Relaxed surfaces of GaP2 (Cmc21)

Miller indices refer to the conventional cell with roughly a = 3.7 Å, b = 24.5 Å, c = 5.5 Å. A slab's termination, or an adsorbate's site, needn't be the most stable one. Unless it was free, the lattice is the bulk crystal's, which may come from another functional.

A (010) slab (4 Ga and 8 P atoms), relaxed in r2SCAN:
12
Lattice="3.6473 0 0 0 5.3291 0 0 0 23.8615" pbc="T T F"
P 1.824 0.156 7.037
P 0 4.069 6.972
Ga 0 2.726 8.898
P 1.824 1.253 8.963
P 0 3.888 10.944
Ga 1.824 5.297 10.94
P 1.824 1.223 12.918
Ga 0 2.633 12.921
P 0 3.918 14.899
Ga 1.824 0.061 14.963
P 0 2.821 16.824
P 1.824 1.404 16.889
